Relaxed point defects in Zr4ON (I41md)

Each is one defect in a periodic cell, named by the atoms that it adds and removes. Nearby atoms may have rearranged, and its site needn't be the most stable one. Unless it was free, the lattice is the bulk crystal's, which may come from another functional.

One N vacancy (N7O8Zr32), relaxed in r2SCAN:
47
Lattice="0 7.646 -6.5933 7.646 0 -6.5933 0 -7.646 -6.5933" pbc="T T T"
O 3.85 0 -16.495
Zr 6.057 -3.83 -14.886
Zr 5.411 0 -14.855
Zr 6.057 3.83 -14.886
Zr 2.236 0 -14.823
Zr 3.838 -2.237 -13.233
N 3.801 0 -13.229
Zr 3.838 2.237 -13.233
O 3.823 -3.823 -11.561
Zr 2.21 0 -11.604
Zr 5.394 0 -11.59
O 3.823 3.823 -11.561
Zr 6.071 -3.835 -11.541
Zr 6.071 3.835 -11.541
Zr 3.815 -5.404 -9.901
Zr 3.831 -2.242 -9.901
O 3.795 0 -9.902
Zr 3.831 2.242 -9.901
Zr 3.815 5.404 -9.901
Zr 0 -1.605 -9.834
Zr 0 1.605 -9.834
Zr 1.589 -3.83 -8.293
N 3.823 -3.823 -8.277
Zr 2.235 0 -8.262
Zr 1.589 3.83 -8.293
N 3.823 3.823 -8.277
O 0 0 -8.212
Zr 5.41 0 -8.23
Zr 0 -6.058 -6.7
Zr 0 6.058 -6.7
O 0 -3.825 -6.598
Zr 3.808 -2.237 -6.64
Zr 0 -1.594 -6.581
N 3.845 0 -6.636
Zr 0 1.594 -6.581
Zr 3.808 2.237 -6.64
O 0 3.825 -6.598
N 0 0 -4.98
Zr 2.252 0 -4.996
Zr 5.436 0 -5.011
Zr 1.575 -3.835 -4.948
Zr 1.575 3.835 -4.948
Zr 0 -1.598 -3.363
Zr 0 1.598 -3.363
N 0 -3.822 -3.343
N 0 3.822 -3.343
O 0 0 -1.728
